Relaxed structures from a DFT study of Ni(acac) adsorbed on Ni(111)

They can include metastable forms and reference structures, such as a clean host or a free molecule. Learned potentials proposed many of the starting structures, and made any amorphous part.

A slab (C5H7Ni65O2, net moment 39.6 μB), relaxed in rev-vdW-DF2 with the first 32 atoms held:
79
Lattice="9.8909 0 0 -4.9455 8.5658 0 0 0 25" pbc="T T F"
Ni 0 0 6
Ni 2.473 0 6
Ni 4.946 0 6
Ni 7.418 0 6
Ni -1.236 2.141 6
Ni 1.236 2.141 6
Ni 3.709 2.141 6
Ni 6.182 2.141 6
Ni -2.473 4.283 6
Ni 0 4.283 6
Ni 2.473 4.283 6
Ni 4.946 4.283 6
Ni -3.709 6.424 6
Ni -1.236 6.424 6
Ni 1.236 6.424 6
Ni 3.709 6.424 6
Ni 0 1.428 8.019
Ni 2.473 1.428 8.019
Ni 4.946 1.428 8.019
Ni 7.418 1.428 8.019
Ni -1.236 3.569 8.019
Ni 1.236 3.569 8.019
Ni 3.709 3.569 8.019
Ni 6.182 3.569 8.019
Ni -2.473 5.71 8.019
Ni 0 5.71 8.019
Ni 2.473 5.71 8.019
Ni 4.946 5.71 8.019
Ni -3.709 7.852 8.019
Ni -1.236 7.852 8.019
Ni 1.236 7.852 8.019
Ni 3.709 7.852 8.019
Ni 1.241 0.71 10.03
Ni 3.717 0.671 9.986
Ni 8.654 0.709 10.027
Ni 7.415 2.845 10.045
Ni -0.006 2.861 10.02
Ni 2.445 2.875 9.984
Ni 4.982 2.871 9.996
Ni -1.224 4.997 10.032
Ni 6.179 4.989 10.044
Ni -2.465 7.121 10.02
Ni 2.475 7.133 10.031
Ni 4.947 7.131 10.027
Ni 6.171 0.729 10.087
Ni 1.265 4.991 10.084
Ni 3.723 4.97 10.088
Ni 0.015 7.157 10.083
Ni 3.706 2.135 11.766
Ni -1.218 2.132 12.014
Ni 1.21 2.114 12.035
Ni -2.435 4.296 12.014
Ni 0.003 4.273 12.036
Ni -3.704 6.431 12.013
Ni -1.238 6.422 12.037
Ni 3.709 6.43 12.017
Ni -2.507 8.545 12.037
Ni 2.486 8.552 12.017
Ni 4.939 8.555 12.04
Ni 1.243 6.423 12.052
Ni 4.912 0.017 12.213
Ni 6.195 2.153 12.188
Ni 2.477 4.236 12.214
Ni 4.969 4.272 12.186
Ni 2.888 1.651 13.759
C 5.598 3.202 14.032
O 4.658 0.916 14.13
O 3.152 3.55 14.131
C 5.714 1.749 14.156
C 4.404 4.039 14.157
H 6.497 3.717 14.391
H 7.09 0.17 14.67
H 3.739 6.024 14.676
H 7.786 1.813 14.823
H 5.509 5.794 14.82
C 6.877 1.211 14.96
C 4.531 5.314 14.961
H 6.598 1.216 16.029
H 4.4 5.07 16.032

A slab (C5H7Ni65O2, net moment 40.6 μB), relaxed in rev-vdW-DF2 with the first 32 atoms held:
79
Lattice="9.8909 0 0 -4.9455 8.5658 0 0 0 25" pbc="T T F"
Ni 0 0 6
Ni 2.473 0 6
Ni 4.946 0 6
Ni 7.418 0 6
Ni -1.236 2.141 6
Ni 1.236 2.141 6
Ni 3.709 2.141 6
Ni 6.182 2.141 6
Ni -2.473 4.283 6
Ni 0 4.283 6
Ni 2.473 4.283 6
Ni 4.946 4.283 6
Ni -3.709 6.424 6
Ni -1.236 6.424 6
Ni 1.236 6.424 6
Ni 3.709 6.424 6
Ni 0 1.428 8.019
Ni 2.473 1.428 8.019
Ni 4.946 1.428 8.019
Ni 7.418 1.428 8.019
Ni -1.236 3.569 8.019
Ni 1.236 3.569 8.019
Ni 3.709 3.569 8.019
Ni 6.182 3.569 8.019
Ni -2.473 5.71 8.019
Ni 0 5.71 8.019
Ni 2.473 5.71 8.019
Ni 4.946 5.71 8.019
Ni -3.709 7.852 8.019
Ni -1.236 7.852 8.019
Ni 1.236 7.852 8.019
Ni 3.709 7.852 8.019
Ni 1.245 0.707 10.028
Ni 3.715 0.711 10.035
Ni 6.175 0.714 10.027
Ni 8.666 0.714 10.013
Ni 0.007 2.852 10.028
Ni 2.483 2.852 10.029
Ni 4.947 2.858 10.033
Ni 7.418 2.852 10.035
Ni -1.233 4.998 10.035
Ni 1.242 4.987 10.013
Ni 6.184 4.996 10.03
Ni -2.474 7.136 10.033
Ni -0.002 7.144 10.028
Ni 2.483 7.132 10.038
Ni 3.711 5.015 10.066
Ni 4.93 7.128 10.066
Ni 0.02 0.018 12.015
Ni 7.435 0.057 11.98
Ni -1.226 2.15 12.023
Ni 1.246 2.137 12.03
Ni 3.719 2.13 12.034
Ni 6.179 2.147 12.045
Ni -2.469 4.281 12.031
Ni -0.001 4.271 12.024
Ni 2.467 4.258 12.016
Ni 4.954 4.275 12.026
Ni -3.698 6.421 12.026
Ni -1.242 6.424 12.045
Ni 1.195 6.383 11.983
Ni -2.458 8.564 12.034
Ni 0.02 8.554 12.088
Ni 3.707 6.425 12.209
Ni 1.568 7.673 13.861
O 3.244 6.701 14.17
H 4.948 4.77 14.842
H 5.822 6.306 14.774
C 3.77 6.482 15.337
C 5.069 5.741 15.354
O 1.199 7.995 15.673
H 5.44 5.577 16.372
C 3.166 6.913 16.523
C 1.955 7.626 16.641
H 3.689 6.676 17.448
C 1.462 8.02 18.009
H 6.332 0.55 18.062
H 0.449 7.62 18.158
H 2.118 7.662 18.811

A slab (C5H7Ni65O2, net moment 39.9 μB), relaxed in rev-vdW-DF2 with the first 32 atoms held:
79
Lattice="9.8909 0 0 -4.9455 8.5658 0 0 0 25" pbc="T T F"
Ni 0 0 6
Ni 2.473 0 6
Ni 4.946 0 6
Ni 7.418 0 6
Ni -1.236 2.141 6
Ni 1.236 2.141 6
Ni 3.709 2.141 6
Ni 6.182 2.141 6
Ni -2.473 4.283 6
Ni 0 4.283 6
Ni 2.473 4.283 6
Ni 4.946 4.283 6
Ni -3.709 6.424 6
Ni -1.236 6.424 6
Ni 1.236 6.424 6
Ni 3.709 6.424 6
Ni 0 1.428 8.019
Ni 2.473 1.428 8.019
Ni 4.946 1.428 8.019
Ni 7.418 1.428 8.019
Ni -1.236 3.569 8.019
Ni 1.236 3.569 8.019
Ni 3.709 3.569 8.019
Ni 6.182 3.569 8.019
Ni -2.473 5.71 8.019
Ni 0 5.71 8.019
Ni 2.473 5.71 8.019
Ni 4.946 5.71 8.019
Ni -3.709 7.852 8.019
Ni -1.236 7.852 8.019
Ni 1.236 7.852 8.019
Ni 3.709 7.852 8.019
Ni 1.244 0.7 10.017
Ni 6.185 0.714 10.028
Ni 8.66 0.712 10.03
Ni 2.483 2.833 10.018
Ni 0.006 2.858 10.037
Ni 7.421 2.852 10.025
Ni -1.232 4.994 10.034
Ni 1.219 5.005 9.993
Ni 3.741 4.997 10.018
Ni -2.466 7.133 10.031
Ni -0.001 7.146 10.025
Ni 2.49 7.123 10.048
Ni 4.952 7.132 10.032
Ni 3.716 0.739 10.071
Ni 4.938 2.873 10.09
Ni 6.175 4.979 10.06
Ni 2.455 4.334 11.863
Ni -1.231 2.131 12.039
Ni 1.2 2.099 12.026
Ni 6.211 2.122 12.01
Ni -2.435 4.274 12.016
Ni -3.68 6.428 12.02
Ni -1.223 6.413 12.031
Ni 1.221 6.434 12.02
Ni -2.479 8.547 12.029
Ni 0.007 8.556 12.028
Ni 2.481 8.558 12.025
Ni 4.947 8.557 12.023
Ni 0.028 4.26 12.094
Ni 3.721 6.418 12.073
Ni 3.682 2.132 12.183
Ni 4.955 4.295 12.257
Ni 1.855 3.466 13.833
O 3.644 2.703 14.118
C 4.694 3.546 14.193
C 4.53 4.991 14.214
H 6.136 1.954 14.465
H 5.442 5.535 14.485
C 3.328 5.636 14.724
H 6.783 3.595 14.793
O 2.199 5.064 14.838
C 5.899 2.949 14.879
H 4.328 7.548 14.962
H 2.548 7.575 15.199
C 3.467 6.995 15.359
H 5.654 2.815 15.949
H 3.6 6.862 16.447

A slab (C5H7Ni65O2, net moment 40.5 μB), relaxed in rev-vdW-DF2 with the first 32 atoms held:
79
Lattice="9.8909 0 0 -4.9455 8.5658 0 0 0 25" pbc="T T F"
Ni 0 0 6
Ni 2.473 0 6
Ni 4.946 0 6
Ni 7.418 0 6
Ni -1.236 2.141 6
Ni 1.236 2.141 6
Ni 3.709 2.141 6
Ni 6.182 2.141 6
Ni -2.473 4.283 6
Ni 0 4.283 6
Ni 2.473 4.283 6
Ni 4.946 4.283 6
Ni -3.709 6.424 6
Ni -1.236 6.424 6
Ni 1.236 6.424 6
Ni 3.709 6.424 6
Ni 0 1.428 8.019
Ni 2.473 1.428 8.019
Ni 4.946 1.428 8.019
Ni 7.418 1.428 8.019
Ni -1.236 3.569 8.019
Ni 1.236 3.569 8.019
Ni 3.709 3.569 8.019
Ni 6.182 3.569 8.019
Ni -2.473 5.71 8.019
Ni 0 5.71 8.019
Ni 2.473 5.71 8.019
Ni 4.946 5.71 8.019
Ni -3.709 7.852 8.019
Ni -1.236 7.852 8.019
Ni 1.236 7.852 8.019
Ni 3.709 7.852 8.019
Ni 1.245 0.714 10.023
Ni 3.714 0.707 10.024
Ni 6.187 0.71 10.022
Ni 8.665 0.709 10.027
Ni 0.005 2.855 10.033
Ni 2.473 2.855 10.025
Ni 4.95 2.853 10.027
Ni 7.428 2.85 10.037
Ni -1.232 4.994 10.027
Ni 3.713 4.997 10.023
Ni 6.187 4.999 10.037
Ni -2.466 7.135 10.033
Ni 4.952 7.141 10.027
Ni 1.239 5.013 10.061
Ni 0.019 7.125 10.062
Ni 2.459 7.125 10.051
Ni 2.474 0.001 12.027
Ni 4.939 0.009 12.006
Ni 7.415 0.017 11.998
Ni 1.242 2.135 12.026
Ni 3.71 2.138 12.023
Ni 6.179 2.146 12.023
Ni -0.009 4.268 12.02
Ni 2.482 4.268 12.007
Ni 4.953 4.27 12.024
Ni 7.419 4.278 12.033
Ni -1.251 6.417 12.021
Ni 3.729 6.406 12
Ni 0.024 0.009 12.053
Ni -1.231 2.132 12.054
Ni -3.709 6.425 12.053
Ni 1.22 6.41 12.275
Ni 3.701 7.846 13.898
C 1.156 6.375 14.412
H 0.221 5.835 14.601
C 2.345 5.64 14.823
C 1.113 7.772 14.825
H 1.336 3.725 14.876
O 3.499 6.157 14.869
H -1.048 7.865 14.862
O 2.138 8.513 14.871
H 4.737 0.857 15.197
H 3.11 3.665 15.174
C 2.189 4.237 15.343
C -0.18 8.335 15.346
H 2.006 4.29 16.431
H -0.237 8.129 16.429

A slab (C5H7Ni65O2, net moment 39.9 μB), relaxed in rev-vdW-DF2 with the first 32 atoms held:
79
Lattice="9.8909 0 0 -4.9455 8.5658 0 0 0 25" pbc="T T F"
Ni 0 0 6
Ni 2.473 0 6
Ni 4.946 0 6
Ni 7.418 0 6
Ni -1.236 2.141 6
Ni 1.236 2.141 6
Ni 3.709 2.141 6
Ni 6.182 2.141 6
Ni -2.473 4.283 6
Ni 0 4.283 6
Ni 2.473 4.283 6
Ni 4.946 4.283 6
Ni -3.709 6.424 6
Ni -1.236 6.424 6
Ni 1.236 6.424 6
Ni 3.709 6.424 6
Ni 0 1.428 8.019
Ni 2.473 1.428 8.019
Ni 4.946 1.428 8.019
Ni 7.418 1.428 8.019
Ni -1.236 3.569 8.019
Ni 1.236 3.569 8.019
Ni 3.709 3.569 8.019
Ni 6.182 3.569 8.019
Ni -2.473 5.71 8.019
Ni 0 5.71 8.019
Ni 2.473 5.71 8.019
Ni 4.946 5.71 8.019
Ni -3.709 7.852 8.019
Ni -1.236 7.852 8.019
Ni 1.236 7.852 8.019
Ni 3.709 7.852 8.019
Ni 1.245 0.7 10.017
Ni 6.184 0.714 10.028
Ni 8.66 0.712 10.03
Ni 2.483 2.833 10.019
Ni 0.006 2.858 10.037
Ni 7.421 2.852 10.025
Ni -1.232 4.993 10.034
Ni 1.22 5.004 9.995
Ni 3.741 4.996 10.019
Ni -2.466 7.131 10.031
Ni -0.001 7.146 10.024
Ni 2.488 7.123 10.046
Ni 4.953 7.132 10.03
Ni 3.716 0.738 10.069
Ni 4.938 2.873 10.091
Ni 6.175 4.978 10.062
Ni 2.457 4.335 11.867
Ni -1.23 2.131 12.038
Ni 1.2 2.098 12.024
Ni 6.211 2.121 12.011
Ni -2.435 4.274 12.017
Ni -3.682 6.426 12.021
Ni -1.223 6.412 12.031
Ni 1.222 6.433 12.02
Ni -2.479 8.545 12.028
Ni 0.007 8.554 12.027
Ni 2.481 8.557 12.024
Ni 4.947 8.557 12.023
Ni 0.029 4.259 12.095
Ni 3.722 6.421 12.063
Ni 3.682 2.128 12.179
Ni 4.955 4.293 12.267
Ni 1.862 3.454 13.835
O 3.646 2.674 14.12
C 4.701 3.507 14.203
C 4.551 4.951 14.236
H 6.135 1.901 14.442
H 5.468 5.487 14.507
C 3.354 5.604 14.743
H 6.793 3.533 14.795
O 2.219 5.043 14.849
C 5.905 2.891 14.873
H 4.361 7.512 14.969
H 2.584 7.545 15.226
C 3.503 6.963 15.377
H 5.662 2.74 15.942
H 3.649 6.831 16.463
